Relaxed surfaces of SrBa2Ti2O7 (I4/mmm)

Miller indices refer to the conventional cell with roughly a = 4.0 Å, c = 21.2 Å. A slab's termination, or an adsorbate's site, needn't be the most stable one. Unless it was free, the lattice is the bulk crystal's, which may come from another functional.

A (001) slab (2 Ba, 7 O, 1 Sr and 2 Ti atoms), relaxed in r2SCAN:
12
Lattice="3.9646 0 0 0 3.9646 0 0 0 23.6394" pbc="T T F"
O 0 0 7.923
Ba 1.982 1.982 7.961
Ti 0 0 9.849
O 1.982 0 9.885
O 0 1.982 9.885
O 0 0 11.82
Sr 1.982 1.982 11.82
Ti 0 0 13.79
O 1.982 0 13.755
O 0 1.982 13.755
O 0 0 15.716
Ba 1.982 1.982 15.679

A (001) slab (4 Ba, 14 O, 2 Sr and 4 Ti atoms), relaxed in r2SCAN with the first 14 atoms held:
24
Lattice="3.9646 0 0 0 3.9646 0 0 0 34.2271" pbc="T T F"
O 0 0 11.82
Sr 1.982 1.982 11.82
O 1.982 0 13.743
O 0 1.982 13.743
Ti 0 0 13.779
O 0 0 15.739
Ba 1.982 1.982 15.686
Ba 0 0 18.541
O 1.982 1.982 18.488
Ti 1.982 1.982 20.449
O 1.982 0 20.484
O 0 1.982 20.484
Sr 0 0 22.407
O 1.982 1.982 22.407
O 0 0 7.922
Ba 1.982 1.982 7.959
Ti 0 0 9.846
O 1.982 0 9.882
O 0 1.982 9.882
O 1.982 0 24.345
O 0 1.982 24.345
Ti 1.982 1.982 24.381
Ba 0 0 26.268
O 1.982 1.982 26.305
